Relaxed structures from a DFT study of the gas-phase reaction RuO4 + Si(OH)3(Si(OH)3) → RuO2(OSi(OH)3)2; second reactant: a molecular model of an oxygen vacancy, surface modeled: silica

They can include metastable forms and fragments. Learned potentials proposed many of the starting structures.

A free molecule (6 H, 10 O, 1 Ru and 2 Si atoms, singlet), relaxed in ωB97X-D3(BJ):
19
pbc="F F F"
Ru -0.142 -1.923 -0.763
O 0.16 -2.747 0.629
O -0.922 -2.486 -2.093
O 1.435 -1.067 -1.255
Si 1.751 0.522 -0.898
O 3.323 0.788 -1.251
H 3.543 1.005 -2.161
O 1.663 0.744 0.739
H 2.491 1.06 1.118
O 0.875 1.569 -1.782
H -0.08 1.456 -1.719
O -0.782 -0.2 -0.384
Si -1.744 0.096 0.929
O -0.783 0.463 2.187
H 0.129 0.676 1.918
O -2.637 -1.221 1.303
H -2.298 -1.768 2.019
O -2.703 1.302 0.412
H -3.281 1.73 1.05

A free molecule (6 H, 10 O, 1 Ru and 2 Si atoms, triplet), relaxed in ωB97X-D3(BJ):
19
pbc="F F F"
Ru 1.295 -0.632 1.049
O 2.206 -1.584 -0.03
O 2.135 -0.377 2.441
O -0.29 -1.644 1.004
Si -1.534 -0.672 1.496
O -2.557 -1.414 2.507
H -2.208 -1.757 3.334
O -2.405 -0.066 0.287
H -1.938 0.084 -0.556
O -0.603 0.478 2.27
H -0.764 1.404 2.059
O 0.941 0.824 -0.081
Si 0.787 0.824 -1.713
O -0.747 0.271 -1.956
H -1.037 0.171 -2.869
O 0.854 2.335 -2.311
H 1.727 2.69 -2.508
O 1.925 -0.073 -2.449
H 2.213 -0.864 -1.973
